Relaxed structures: amorphous Hf46Al44Ta10 oxide

A learned potential made each cell by melting and quenching, and DFT then relaxed it at 0 K.

A cell of the glass, with its volume free (Al16Hf16O66Ta4), relaxed in r2SCAN+rVV10:
102
Lattice="10.8963 0 0 0 10.8963 0 0 0 10.8963" pbc="T T T"
Al 6.05 0.745 0.011
O 4.871 2.069 0.026
Hf 1.152 1.48 0.062
O 10.679 3.183 0.058
O 9.102 9.077 0.181
Al 8.198 7.663 0.672
O 3.351 6.434 0.945
O 9.469 6.35 0.973
O 0.66 8.028 1.195
Ta 9.732 10.38 1.343
Ta 2.467 8.138 1.422
O 2.653 1.706 1.472
Al 6.528 4.357 1.512
O 0.562 0.387 1.699
O 5.568 0.42 1.704
O 8.264 3.913 1.719
Al 4.411 1.892 1.886
O 7.237 8.35 1.925
O 6.065 5.955 2.006
O 8.253 0.28 2.085
O 5.093 3.557 2.149
Al 9.336 5.204 2.33
O 2.81 9.651 2.607
Hf 4.043 5.481 2.719
O 10.051 9.318 2.845
Hf 6.721 10.083 2.904
Hf 2.006 0.632 3.147
O 2.586 4.279 3.148
O 2.949 7.212 3.153
O 10.589 4.8 3.434
O 8.522 6.266 3.439
O 5.222 8.633 3.459
O 3.925 1.311 3.598
Hf 6.684 7.154 3.636
Al 3.509 8.696 4.026
O 0.98 1.975 4.185
O 5.119 5.927 4.41
O 7.688 8.928 4.415
Hf 1.173 3.998 4.468
Al 10.382 9.54 4.513
O 1.055 10.385 4.627
O 6.466 0.218 4.658
Al 4.778 0.601 4.947
O 3.966 9.989 5.25
Hf 9.497 6.164 5.267
O 9.516 10.797 5.457
O 0.741 5.809 5.627
O 7.361 6.645 5.562
O 2.807 7.947 5.551
O 10.301 8.141 5.551
O 9.139 4.323 5.905
O 2.805 4.395 5.916
Hf 0.416 0.881 6.094
Hf 7.616 10.007 6.114
O 6.337 3.718 6.174
O 0.579 2.982 6.291
O 4.845 1.508 6.389
Hf 5.913 5.692 6.381
Al 4.215 8.743 6.54
Ta 2.351 6.348 6.571
O 4.372 6.89 6.934
O 5.983 9.046 7.089
O 2.226 1.242 7.195
O 9.315 6.666 7.247
O 7.193 0.74 7.318
Ta 6.098 2.39 7.396
O 0.776 10.058 7.42
Hf 2.341 3.28 7.538
Hf 9.747 3.504 7.532
Hf 10.525 8.344 7.627
O 10.008 1.445 7.694
O 1.504 7.389 7.902
O 8.837 9.643 7.875
O 3.696 9.538 8.06
O 2.834 5.276 8.206
O 6.854 5.683 8.175
Al 2.291 10.621 8.182
O 4.543 3.012 8.374
O 0.625 3.989 8.387
O 7.964 2.747 8.489
Al 8.582 6.323 8.814
Al 5.326 9.121 8.828
Hf 8.662 0.526 8.889
O 9.281 4.727 9.264
O 10.055 7.434 9.397
O 5.056 7.479 9.498
O 2.061 0.319 9.777
Al 6.086 5.941 9.781
Hf 3.188 6.617 9.764
O 6.096 10.351 9.761
O 2.345 3.192 10.017
Al 4.137 3.369 10.051
Al 0.863 4.261 10.07
O 4.527 5.073 10.146
O 7.524 6.945 10.156
O 10.116 0.559 10.43
O 1.202 5.889 10.481
O 2.801 8.504 10.52
O 7.632 1.47 10.559
Hf 8.52 3.34 10.559
O 6.814 4.396 10.651
Al 10.803 6.995 10.894

A cell of the glass, with its volume free (Al15Hf17O64Ta3), relaxed in r2SCAN+rVV10:
99
Lattice="10.6901 0 0 0 10.6901 0 0 0 10.6901" pbc="T T T"
Hf 7.327 0.882 0.065
O 7.016 7.217 0.085
O 5.448 2.215 0.186
O 2.034 3.57 0.26
Hf 8.837 6.072 0.499
O 0.173 5.841 0.715
Hf 10.401 9.911 0.739
O 8.405 9.906 0.824
O 2.622 6.161 0.949
O 1.672 8.643 0.919
O 3.463 0.875 1.016
O 8.592 4.289 1.014
O 4.221 8.605 0.985
Hf 1.585 1.822 1.391
Hf 6.936 8.677 1.467
Al 1.387 4.779 1.571
O 7.66 1.861 1.736
O 10.345 1.034 1.806
Al 4.614 2.244 1.775
O 6.167 10.511 2.047
O 0.385 3.42 2.095
O 8.544 7.457 2.109
Ta 3.075 7.596 2.121
Hf 9.147 2.905 2.381
O 3.02 2.954 2.499
O 5.341 3.795 2.553
O 10.357 9.419 2.767
O 4.244 6.364 3.214
O 1.733 0.82 3.253
Al 3.745 4.489 3.26
O 1.994 5.191 3.278
O 6.098 8.305 3.296
O 4.585 1.325 3.385
O 1.657 7.745 3.449
Al 10.67 0.407 3.523
Al 9.551 7.968 3.478
O 3.586 9.172 3.456
O 8.215 4.268 3.636
Ta 5.151 10.239 3.578
Al 6.48 3.795 3.915
O 10.1 6.358 4.128
Al 2.963 1.832 4.228
O 9.873 1.865 4.216
Al 5.615 6.9 4.245
Al 1.172 6.271 4.533
O 4.011 3.526 4.772
O 6.08 5.292 4.765
O 8.656 8.597 4.822
Al 8.995 5.178 4.903
Hf 2.04 9.295 4.907
O 6.87 2.584 5.08
O 0.309 10.35 5.151
O 3.221 0.326 5.349
O 5.882 10.245 5.315
O 1.786 2.633 5.394
Al 0.053 2.572 5.582
O 10.084 4.162 5.829
O 6.043 7.51 5.838
O 1.174 7.677 5.784
O 1.674 5.347 6.053
Hf 7.341 9.053 6.136
Hf 3.045 3.966 6.404
O 8.162 5.68 6.424
O 3.305 8.702 6.435
O 8.259 0.219 6.564
Al 10.05 10.662 6.613
O 4.001 5.789 6.678
Hf 7.125 1.989 6.882
Hf 6.051 5.602 6.897
O 5.075 1.563 6.951
Hf 4.312 10.415 7.001
O 10.518 1.6 7.085
Hf 2.387 7.023 7.288
O 5.811 3.794 7.749
O 5.868 9.364 7.749
Hf 9.589 4.978 7.788
O 10.589 9.569 7.78
O 8.536 3.156 7.871
O 8.179 8.273 7.99
O 0.208 6.73 8.146
O 3.042 3.129 8.291
Al 9.91 8.179 8.433
O 5.647 6.731 8.526
Al 9.827 2.184 8.643
O 0.202 3.641 8.804
O 3.809 0.342 8.892
O 6.701 1.364 8.86
Hf 4.881 2.262 8.933
O 2.261 5.657 8.969
Ta 6.606 8.184 9.101
O 2.514 8.326 9.068
O 8.619 5.837 9.227
Al 1.87 3.983 9.293
O 9.229 1.153 9.918
Hf 1.331 7.076 10.18
O 10.159 8.183 10.2
O 6.239 9.641 10.315
Hf 3.062 9.984 10.497
O 1.263 0.305 10.597

A cell of the glass, with its volume free (Al16Hf16O66Ta4), relaxed in r2SCAN+rVV10:
102
Lattice="10.5119 0 0 0 10.5119 0 0 0 10.5119" pbc="T T T"
O 1.422 3.155 0.247
O 4.697 7.91 0.341
Hf 5.526 10.331 0.325
O 8.235 6.385 0.626
O 3.761 3.689 0.679
Hf 0.778 8.856 0.673
Hf 1.059 5.253 0.758
O 9.724 4.287 0.885
O 9.566 1.231 1.003
O 3.634 10.246 1.147
Hf 2.96 1.707 1.17
O 4.985 1.748 1.158
O 0.251 6.972 1.221
Hf 5.771 3.69 1.315
O 5.49 5.749 1.353
Al 7.929 1.159 1.62
O 9.429 9.05 1.738
Al 4.391 7.019 1.932
O 7.601 2.919 2.031
O 2.611 7.52 2.111
O 6.659 10.458 2.093
Hf 8.936 7.058 2.397
O 1.378 9.793 2.406
Al 9.077 3.834 2.472
Al 3.136 9.28 2.574
O 1.311 5.023 2.755
O 7.212 7.764 2.93
O 2.371 2.205 3.111
O 4.75 8.426 3.064
O 8.679 0.839 3.377
O 5.337 3.62 3.385
O 4.082 6.064 3.438
Hf 10.078 9.81 3.423
O 8.739 5.258 3.5
O 10.191 3.009 3.627
Al 2.267 6.303 3.657
Hf 6.662 9.47 3.83
O 3.656 10.477 3.79
Al 1.432 3.602 3.982
O 10.2 7.799 3.965
Al 9.108 1.967 4.624
Al 6.029 2.451 4.602
Al 4.418 7.494 4.64
Al 4.358 4.672 4.664
O 8.455 9.334 4.741
O 2.549 4.812 4.798
Ta 2.502 0.887 4.875
O 2.627 7.678 4.91
O 0.935 10.439 4.892
O 7.713 3.017 4.967
O 6.025 0.716 5.056
O 1.732 2.537 5.473
O 5.54 8.609 5.496
Al 9.359 7.983 5.588
O 4.912 3.257 5.738
Hf 8.487 4.833 5.652
O 4.989 6.12 5.666
O 8.04 6.801 5.731
O 10.502 4.22 5.965
O 9.769 1.517 6.184
O 0.29 7.074 6.34
O 3.401 0.625 6.572
Al 1.982 8.033 6.578
Al 0.615 2.654 6.81
O 6.848 4.803 6.89
Hf 6.359 6.967 6.906
Hf 5.309 10.274 6.897
O 9.283 9.015 7.046
Al 10.205 0.051 7.254
Al 5.76 3.464 7.267
O 1.234 9.525 7.302
O 3.608 8.672 7.433
Ta 0.569 5.513 7.475
O 9.172 5.162 7.603
O 2.259 6.551 7.634
O 6.715 9.009 7.584
O 6.43 1.857 7.679
O 1.56 3.824 7.967
O 0.818 1.336 8.061
O 4.531 4.062 8.336
O 8.9 0.351 8.61
O 5.334 6.647 8.632
Hf 2.56 10.451 8.61
O 7.848 6.922 8.679
Ta 8.37 8.831 8.811
Al 7.714 1.662 8.877
O 4.709 10.385 8.928
O 8.962 2.932 9.087
Hf 3.494 7.321 9.086
O 3.176 1.848 9.401
Ta 3.077 3.724 9.355
O 0.189 5.666 9.368
Hf 8.676 4.964 9.613
O 9.98 8.671 9.673
O 2.257 8.702 9.761
Hf 0.017 1.885 10.03
O 6.781 4.471 10.106
O 2.712 5.653 10.056
O 7.034 8.901 10.249
O 1.378 0.404 10.427
O 7.08 1.176 10.427
Hf 6.416 6.826 10.376

A cell of the glass, with its volume free (Al15Hf16O62Ta3), relaxed in r2SCAN+rVV10:
96
Lattice="10.3154 0 0 0 10.3154 0 0 0 10.3154" pbc="T T T"
O 4.054 5.168 0.18
O 9.299 2.283 0.275
O 4.207 1.303 0.355
Hf 4.863 3.348 0.457
O 1.181 4.577 0.457
O 1.446 2.085 0.749
O 7.539 8.766 0.712
O 6.875 3.781 0.847
O 1.825 7.844 0.818
Al 8.128 0.23 0.916
Hf 5.416 9.691 0.975
Al 2.581 0.744 1.167
Hf 0.373 6.254 1.245
O 4.81 7.571 1.179
Al 0.176 3.221 1.337
O 9.427 4.664 1.715
O 6.701 0.711 2.048
O 3.677 9.864 2.001
Al 7.694 4.743 2.081
O 7.061 6.373 2.142
O 1.291 10.205 2.16
O 4.654 3.564 2.369
Al 7.95 8.078 2.435
O 9.437 7.144 2.595
O 8.829 9.881 2.565
Al 5.49 7.041 2.765
O 10.22 2.334 2.888
O 1.543 6.426 2.885
Hf 2.399 8.461 2.905
O 6.269 8.707 2.866
Hf 0.058 0.373 3.63
O 7.808 4.004 3.711
O 3.949 7.477 3.666
Al 4.741 2.944 3.933
Hf 6.924 0.026 4.022
Al 9.317 3.14 4.233
Hf 0.051 6.474 4.301
O 0.707 8.52 4.25
O 5.523 1.425 4.372
O 3.125 2.38 4.42
O 5.907 6.26 4.418
O 8.633 1.309 4.549
O 0.473 4.388 4.539
O 8.109 8.521 4.564
O 2.651 9.812 4.615
Al 7.004 4.987 5.02
O 5.534 3.837 5.227
O 5.248 9.407 5.21
O 8.618 5.955 5.26
O 0.689 1.523 5.386
Hf 4 0.671 5.568
Hf 4.767 7.516 5.552
Hf 1.82 3.283 5.715
O 9.159 3.231 6.075
O 3.154 4.861 6.102
Hf 1.547 8.95 6.212
O 0.589 6.729 6.278
O 9.897 9.668 6.347
O 7.513 10.312 6.313
O 2.967 7.518 6.432
Ta 8.258 8.46 6.446
Ta 9.276 1.294 6.588
O 6.483 7.696 6.65
O 7.049 4.831 6.85
O 3.502 2.378 6.872
Hf 4.861 4.025 7.096
Hf 9.434 5.076 7.058
Al 2.118 6.005 7.06
O 2.723 10.295 7.132
O 1.047 4.451 7.368
O 5.243 0.707 7.556
O 4.92 6.013 7.661
O 7.904 1.812 7.84
Al 6.723 6.302 7.751
O 8.552 6.916 7.784
O 0.202 1.534 8.043
Al 6.868 0.338 8.139
O 1.023 8.478 8.177
O 7.878 9.175 8.369
Hf 3.597 1.093 8.602
O 5.799 3.351 8.825
O 2.535 6.206 8.786
O 8.858 4.508 8.857
O 3.23 3.135 9.205
O 6.555 6.807 9.427
Hf 7.751 3.049 9.459
Al 8.018 7.843 9.548
O 4.571 9.092 9.456
Hf 4.465 7.048 9.606
Al 2.517 4.665 9.657
O 1.988 0.131 9.786
Al 0.36 1.365 9.791
O 6.927 0.792 9.916
Ta 0.781 8.854 9.9
O 9.692 7.442 10.174
O 9.736 10.183 10.252

A cell of the glass, with its volume free (Al16Hf16O66Ta4), relaxed in r2SCAN+rVV10:
102
Lattice="10.5328 0 0 0 10.5328 0 0 0 10.5328" pbc="T T T"
Hf 3.743 4.566 0.015
O 7.781 0.196 0.162
O 1.846 5.181 0.248
O 4.102 6.524 0.309
Al 3.264 0.12 0.661
O 4.724 1.107 0.707
O 8.721 4.541 0.773
Al 0.018 5.047 0.77
O 6.265 8.473 0.758
O 6.74 3.089 0.996
Ta 2.705 7.614 0.978
O 0.488 3.221 1.124
O 6.245 5.59 1.163
Hf 8.618 2.181 1.3
O 3.751 9.105 1.343
Al 10.12 8.053 1.407
O 1.936 0.91 1.533
O 1.167 8.886 1.533
O 3.879 3.622 1.78
O 9.639 0.541 1.968
O 0.096 6.429 1.952
O 7.993 6.978 2.33
Hf 5.297 2.143 2.411
O 7.158 1.143 2.493
Hf 6.017 7.562 2.477
Hf 2.012 2.927 2.574
O 2.676 6.839 2.644
Hf 7.56 4.797 2.779
Al 8.284 10.27 2.947
Hf 0.806 10.418 2.923
O 9.564 8.863 2.967
O 8.697 3.057 3.104
O 6.891 9.205 3.316
O 1.369 4.461 3.497
O 3.615 1.907 3.605
Al 1.38 6.175 3.612
O 6.292 3.394 3.707
O 6.166 5.998 3.842
Al 9.094 7.227 3.752
O 1.003 1.753 3.964
O 8.933 5.389 4.064
Al 7.522 2.104 4.202
O 4.731 8.22 4.263
O 1.792 9.458 4.358
O 8.593 0.623 4.477
O 5.792 1.014 4.625
O 0.15 6.935 4.668
O 2.597 6.394 5.1
Hf 6.006 9.604 5.104
O 8.117 7.468 5.235
Hf 3.028 8.414 5.434
Al 6.601 6.301 5.499
Hf 3.906 1.501 5.565
Al 0.964 2.456 5.644
O 2.512 3.617 5.851
Hf 9.669 5.64 5.955
O 4.221 10.059 6.045
O 7.645 2.399 6.1
Al 8.537 0.719 6.26
O 10.29 3.739 6.267
O 7.614 5.072 6.274
O 7.554 9.799 6.345
O 5.04 5.149 6.408
O 2.15 1.222 6.511
O 10.297 1.259 6.463
Ta 3.075 5.276 6.576
O 6.27 7.591 6.718
Al 8.01 8.219 6.996
O 4.812 2.415 7.116
Hf 6.441 3.734 7.183
O 1.993 9.109 7.237
Al 0.981 0.088 7.336
O 1.13 5.962 7.349
O 3.671 7.247 7.291
O 9.192 6.954 7.452
O 10.092 9.427 7.728
Hf 9.502 2.7 7.974
O 8.473 0.973 8.051
Al 5.282 7.052 8.074
O 3.087 4.86 8.506
Al 3.209 8.821 8.545
O 7.906 3.75 8.635
Hf 0.214 7.645 8.568
O 7.742 8.835 8.739
O 5.855 0.545 8.781
O 0.633 3.464 8.804
O 6.251 5.826 8.907
O 0.77 0.728 9.027
Al 1.322 5.067 8.95
O 4.934 8.532 8.971
Hf 4.35 1.714 9.081
O 3.242 10.462 9.407
O 5.347 3.555 9.491
Hf 9.395 10.429 9.471
O 2.057 7.879 9.593
O 10.414 5.928 9.675
Ta 6.459 9.601 9.822
O 9.596 1.971 10.047
O 2.758 2.613 10.047
Al 0.975 2.248 10.102
Ta 6.965 4.619 10.261
O 9.864 8.527 10.265

A cell of the glass, with its volume free (Al15Hf16O62Ta3), relaxed in r2SCAN+rVV10:
96
Lattice="10.4524 0 0 0 10.4524 0 0 0 10.4524" pbc="T T T"
O 3.557 7.509 0.027
O 7.627 8.354 0.017
O 3.988 0.178 0.388
O 7.589 4.081 0.499
O 10.448 4.17 0.48
O 7.5 0.973 0.561
O 4.996 5.084 0.659
Hf 6.92 6.14 0.783
O 0.892 0.934 1.01
Al 9.925 5.811 0.961
O 0.86 6.851 1.15
Al 7.738 9.737 1.16
O 2.417 3.785 1.354
O 5.436 1.944 1.5
Hf 0.914 2.613 1.874
Hf 7.305 2.656 1.945
O 9.174 9.456 1.993
O 6.146 9.658 1.992
Hf 4.33 0.466 2.327
O 9.287 2.368 2.28
Hf 3.88 4.62 2.277
O 8.828 6.101 2.26
O 6.201 6.77 2.562
O 3.205 6.365 2.681
Al 1.622 6.98 2.745
O 2.81 1.54 3.01
O 5.77 3.93 2.951
Al 5.644 8.345 3.079
O 3.996 9.059 3.255
O 1.255 8.624 3.354
Al 10.03 9.323 3.428
O 0.551 3.1 3.8
O 8.106 4.121 3.762
O 7.572 1.499 3.87
O 0.799 5.879 3.907
O 10.237 0.496 4.205
Hf 9.249 6.053 4.213
Ta 9.2 2.563 4.327
O 3.214 3.866 4.287
O 5.107 0.932 4.379
O 9.13 8.106 4.424
Al 2.66 9.036 4.388
Ta 6.276 4.869 4.531
O 6.457 8.948 4.534
Al 6.691 0.265 4.827
Hf 3.494 1.955 4.987
O 4.822 5.919 4.977
Hf 1.493 4.351 5.223
O 2.504 0.118 5.274
O 7.478 6.204 5.273
O 2.742 7.763 5.528
O 9.757 4.283 5.568
O 6.253 3.577 5.829
Ta 0.689 0.619 5.925
O 1.668 2.407 5.985
Hf 7.702 8.196 6.014
O 9.269 1.781 6.085
O 0.479 9.201 6.241
O 7.593 10.26 6.328
O 9.727 6.591 6.452
O 2.082 5.602 6.625
Hf 4.112 6.717 6.68
O 4.143 2.492 6.883
Hf 1.094 7.434 6.97
Al 9.238 5.004 7.148
O 5.786 7.791 7.06
O 0.264 0.883 7.713
Hf 5.816 3.518 7.812
Hf 8.644 0.928 8.021
O 7.774 4.416 8.04
O 2.933 7.812 8.018
O 8.107 8.071 7.989
O 4.611 5.218 8.055
O 6.763 1.751 8.325
O 2.788 0.385 8.419
Al 3.207 2.1 8.359
O 10.301 4.563 8.447
Al 6.52 8.161 8.786
O 0.363 7.449 8.882
O 5.636 9.683 9.088
O 1.779 2.612 9.208
O 9.209 2.274 9.29
O 4.619 2.64 9.327
O 9.478 9.905 9.305
Al 9.169 8.049 9.418
Hf 3.615 9.226 9.389
Al 1.225 4.226 9.518
Hf 0.89 0.434 9.608
Al 8.876 3.99 9.567
O 2.35 5.562 9.621
O 5.885 6.771 9.621
Al 4.197 5.939 9.763
Hf 5.716 1.092 10.036
O 8.827 6.211 10.098
Al 1.767 7.278 10.083
O 1.699 9.144 10.118
